Relaxed surfaces of FeSiCa2Li4O8 (P-42m)

Miller indices refer to the conventional cell with roughly a = 5.2 Å, c = 6.4 Å. A slab's termination, or an adsorbate's site, needn't be the most stable one. Unless it was free, the lattice is the bulk crystal's, which may come from another functional.

A (001) slab (4 Ca, 2 Fe, 8 Li, 16 O and 2 Si atoms, net moment 8 μB), relaxed in r2SCAN+U with the first 18 atoms held:
32
Lattice="5.1161 0 0 0 5.1161 0 0 0 27.968" pbc="T T F"
Li 2.558 0 9.491
Li 0 2.558 9.491
O 4.038 1.078 10.188
O 1.078 4.038 10.188
Fe 0 0 11.119
Ca 2.558 2.558 11.119
O 1.078 1.078 12.049
O 4.038 4.038 12.049
Li 2.558 0 12.746
Li 0 2.558 12.746
O 3.541 1.575 13.464
O 1.575 3.541 13.464
Ca 0 0 14.356
Si 2.558 2.558 14.356
O 1.575 1.575 15.247
O 3.541 3.541 15.247
Li 2.558 0 15.965
Li 0 2.558 15.965
Li 2.554 0.009 6.327
O 3.442 1.433 7.024
O 1.681 3.693 7.025
Si 2.56 2.56 7.848
Ca 0 0.001 8.053
O 1.537 1.627 8.775
O 3.579 3.491 8.78
O 4.051 1.013 16.649
O 1.066 4.102 16.651
Ca 2.559 2.556 17.363
Fe 0.001 5.115 17.715
O 1.028 1.253 18.463
O 4.09 3.862 18.462
Li 0.001 2.558 19.145

A (001) slab (4 Ca, 2 Fe, 8 Li, 16 O and 2 Si atoms, net moment 8 μB), relaxed in r2SCAN+U with the first 9 atoms held:
32
Lattice="5.1161 0 0 0 5.1161 0 0 0 27.968" pbc="T T F"
Li 0.001 2.558 6.325
O 1.028 1.253 7.007
O 4.09 3.862 7.008
Fe 0.001 5.115 7.755
Ca 2.559 2.556 8.107
O 4.051 1.013 8.822
O 1.066 4.102 8.82
Li 2.558 0 9.505
Li 0 2.558 9.505
O 1.584 1.602 10.235
O 3.532 3.514 10.235
Ca 5.115 0.001 11.018
Si 2.558 2.558 11.172
O 3.548 1.555 12.021
O 1.566 3.561 12.02
Li 2.557 0 12.78
Li 5.115 2.559 12.754
O 1.093 1.116 13.479
O 4.021 4.001 13.479
Fe 5.114 0.001 14.319
Ca 2.556 2.559 14.52
O 4.049 1.028 15.345
O 1.065 4.091 15.345
Li 5.115 2.559 16.034
Li 2.558 0.001 16.111
O 1.538 1.647 16.747
O 3.577 3.473 16.748
Ca 0 0.002 17.424
Si 2.558 2.559 17.696
O 3.43 1.419 18.507
O 1.686 3.699 18.508
Li 2.559 0 19.227

A (001) slab with H added as an adsorbate (4 Ca, 2 Fe, 1 H, 8 Li, 16 O and 2 Si atoms, net moment 9 μB), relaxed in r2SCAN+U with the first 9 atoms held:
33
Lattice="5.1161 0 0 0 5.1161 0 0 0 27.968" pbc="T T F"
Li 0.001 2.558 6.325
O 1.028 1.253 7.007
O 4.09 3.862 7.008
Fe 0.001 5.115 7.755
Ca 2.559 2.556 8.107
O 4.051 1.013 8.822
O 1.066 4.102 8.82
Li 2.558 0 9.505
Li 0 2.558 9.505
O 1.583 1.597 10.232
O 3.53 3.517 10.251
Ca 0.004 0.004 11.11
Si 2.552 2.552 11.16
O 3.526 1.563 12.048
O 1.569 3.53 12.051
Li 5.094 2.553 12.708
Li 2.556 5.099 12.708
O 1.065 1.06 13.382
O 4.014 4.015 13.448
Ca 2.526 2.54 14.251
Fe 5.107 0.001 14.428
O 4.05 1.077 15.621
O 1.056 4.046 15.637
Li 4.952 2.641 16.13
Li 2.619 5.04 16.103
O 3.527 3.596 17.149
Ca 0.043 5.113 17.411
O 1.62 1.568 17.57
Si 2.461 2.845 18.1
O 1.543 3.935 18.862
Li 2.287 0.461 19.087
O 3.462 1.932 19.207
H 4.218 2.407 19.564

A (001) slab with H added as an adsorbate (4 Ca, 2 Fe, 1 H, 8 Li, 16 O and 2 Si atoms, net moment 9 μB), relaxed in r2SCAN+U with the first 9 atoms held:
33
Lattice="5.1161 0 0 0 5.1161 0 0 0 27.968" pbc="T T F"
Li 2.554 0.009 6.325
O 3.442 1.433 7.022
O 1.681 3.693 7.023
Si 2.56 2.56 7.845
Ca 0 0.001 8.051
O 1.537 1.627 8.772
O 3.579 3.491 8.778
Li 2.558 0 9.489
Li 0 2.558 9.489
O 4.036 1.038 10.225
O 1.073 4.073 10.178
Ca 2.558 2.577 11.063
Fe 0.012 5.101 11.19
O 1.107 1.091 12.039
O 4.067 3.985 12.093
Li 2.585 5.115 12.742
Li 0.009 2.498 12.816
O 1.623 3.556 13.434
O 3.533 1.509 13.605
Si 2.511 2.548 14.385
Ca 0.011 5.01 14.431
O 1.428 1.628 15.215
O 3.471 3.48 15.36
Li 2.409 0.106 15.877
Li 5.113 2.626 16.131
O 0.939 4.232 16.513
O 3.62 0.913 17.168
Ca 2.525 2.937 17.577
H 2.922 0.713 17.837
Fe 0.076 5.086 17.948
O 1.199 1.325 18.569
O 4.246 3.758 18.81
Li 0.059 2.399 19.478

A (001) slab with H added as an adsorbate (4 Ca, 2 Fe, 1 H, 8 Li, 16 O and 2 Si atoms, net moment 9 μB), relaxed in r2SCAN+U with the first 9 atoms held:
33
Lattice="5.1161 0 0 0 5.1161 0 0 0 27.968" pbc="T T F"
Li 0.001 2.558 6.325
O 1.028 1.253 7.007
O 4.09 3.862 7.008
Fe 0.001 5.115 7.755
Ca 2.559 2.556 8.107
O 4.051 1.013 8.822
O 1.066 4.102 8.82
Li 2.558 0 9.505
Li 0 2.558 9.505
O 1.579 1.596 10.214
O 3.526 3.513 10.296
Ca 0.014 0.02 11.13
Si 2.529 2.536 11.173
O 3.481 1.534 12.071
O 1.535 3.499 12.068
Li 5.02 2.547 12.745
Li 2.525 5.046 12.754
O 0.981 1.003 13.33
O 3.959 3.96 13.622
Ca 2.422 2.476 14.246
Fe 5.045 0.05 14.507
O 3.982 1.171 15.618
O 1.037 4.135 15.709
Li 4.643 2.855 16.068
Li 2.633 5.074 16.208
H 1.297 2.941 16.507
O 1.487 2.104 17.107
O 3.592 3.765 17.291
Ca 5.084 0.296 17.686
Si 2.57 2.868 18.205
O 3.322 1.627 18.925
O 1.658 3.941 19.023
Li 2.547 0.221 19.721

A (001) slab with H added as an adsorbate (4 Ca, 2 Fe, 1 H, 8 Li, 16 O and 2 Si atoms, net moment 9 μB), relaxed in r2SCAN+U with the first 9 atoms held:
33
Lattice="5.1161 0 0 0 5.1161 0 0 0 27.968" pbc="T T F"
Li 2.554 0.009 6.325
O 3.442 1.433 7.022
O 1.681 3.693 7.023
Si 2.56 2.56 7.845
Ca 0 0.001 8.051
O 1.537 1.627 8.772
O 3.579 3.491 8.778
Li 2.558 0 9.489
Li 0 2.558 9.489
O 4.052 1.044 10.198
O 1.066 4.078 10.193
Ca 2.558 2.562 11.031
Fe 0.004 0.004 11.204
O 4.022 4.01 12.048
O 1.104 1.113 12.052
Li 2.566 0.007 12.756
Li 0.003 2.562 12.764
O 3.558 1.566 13.52
O 1.57 3.562 13.496
Si 2.558 2.569 14.353
Ca 0.013 0.003 14.535
O 1.588 1.612 15.296
O 3.52 3.537 15.296
Li 2.546 0.04 15.974
Li 5.115 2.555 15.977
O 4.069 1.047 16.733
O 1.027 4.108 16.661
Ca 2.576 2.622 17.375
Fe 5.015 5.008 17.808
O 3.994 3.784 18.766
O 1.107 1.204 18.868
H 1.764 0.678 19.336
Li 5.042 2.513 19.394

A (001) slab with H added as an adsorbate (4 Ca, 2 Fe, 1 H, 8 Li, 16 O and 2 Si atoms, net moment 9 μB), relaxed in r2SCAN+U with the first 9 atoms held:
33
Lattice="5.1161 0 0 0 5.1161 0 0 0 27.968" pbc="T T F"
Li 2.554 0.009 6.325
O 3.442 1.433 7.022
O 1.681 3.693 7.023
Si 2.56 2.56 7.845
Ca 0 0.001 8.051
O 1.537 1.627 8.772
O 3.579 3.491 8.778
Li 2.558 0 9.489
Li 0 2.558 9.489
O 4.047 1.045 10.171
O 1.083 4.078 10.218
Ca 2.562 2.541 11.059
Fe 5.11 0.017 11.18
O 4.014 4.021 12.024
O 1.056 1.124 12.095
Li 2.549 5.111 12.732
Li 5.115 2.623 12.803
O 3.509 1.56 13.421
O 1.601 3.606 13.588
Ca 0.022 0.119 14.414
Si 2.622 2.569 14.373
O 3.715 3.493 15.184
O 1.663 1.635 15.349
Li 2.735 5.011 15.848
Li 0.031 2.495 16.111
O 4.2 0.886 16.504
O 1.515 4.201 17.149
Ca 2.608 2.156 17.582
H 2.245 4.366 17.797
Fe 5.063 0.028 17.933
O 3.922 3.796 18.538
O 0.879 1.354 18.809
Li 5.09 2.744 19.439

A (001) slab with H added as an adsorbate (4 Ca, 2 Fe, 1 H, 8 Li, 16 O and 2 Si atoms, net moment 9 μB), relaxed in r2SCAN+U with the first 9 atoms held:
33
Lattice="5.1161 0 0 0 5.1161 0 0 0 27.968" pbc="T T F"
Li 2.554 0.009 6.325
O 3.442 1.433 7.022
O 1.681 3.693 7.023
Si 2.56 2.56 7.845
Ca 0 0.001 8.051
O 1.537 1.627 8.772
O 3.579 3.491 8.778
Li 2.558 0 9.489
Li 0 2.558 9.489
O 4.051 1.042 10.193
O 1.066 4.076 10.2
Ca 2.559 2.557 11.032
Fe 5.115 0.003 11.203
O 4.014 4.011 12.048
O 1.095 1.112 12.054
Li 2.555 0.002 12.754
Li 0 2.567 12.763
O 3.549 1.565 13.499
O 1.562 3.559 13.52
Si 2.566 2.562 14.357
Ca 5.115 0.017 14.536
O 1.606 1.598 15.308
O 3.538 3.523 15.292
Li 0.011 2.581 15.98
Li 2.582 5.096 15.982
O 4.1 1.029 16.664
O 1.058 4.087 16.738
Ca 2.553 2.515 17.378
Fe 0.115 0.131 17.811
O 1.137 1.354 18.768
O 4.019 3.935 18.864
H 3.373 4.467 19.341
Li 0.093 2.633 19.392

A (001) slab (4 Ca, 2 Fe, 8 Li, 16 O and 2 Si atoms, net moment 8 μB), relaxed in r2SCAN+U with the first 9 atoms held:
32
Lattice="5.1161 0 0 0 5.1161 0 0 0 27.968" pbc="T T F"
Li 2.554 0.009 6.325
O 3.442 1.433 7.022
O 1.681 3.693 7.023
Si 2.56 2.56 7.845
Ca 0 0.001 8.051
O 1.537 1.627 8.772
O 3.579 3.491 8.778
Li 2.558 0 9.489
Li 0 2.558 9.489
O 4.049 1.041 10.197
O 1.067 4.076 10.197
Ca 2.558 2.56 11.036
Fe 0 0.001 11.202
O 1.095 1.111 12.053
O 4.021 4.009 12.054
Li 2.558 0.002 12.754
Li 0.001 2.56 12.773
O 3.546 1.558 13.506
O 1.57 3.563 13.505
Si 2.558 2.561 14.355
Ca 0 0.002 14.522
O 1.584 1.609 15.297
O 3.532 3.512 15.297
Li 2.558 0.003 16.018
Li 0 2.561 16.066
O 4.055 0.997 16.711
O 1.061 4.125 16.709
Ca 2.558 2.561 17.383
Fe 0 0.002 17.8
O 1.027 1.266 18.522
O 4.091 3.853 18.522
Li 5.115 2.558 19.224
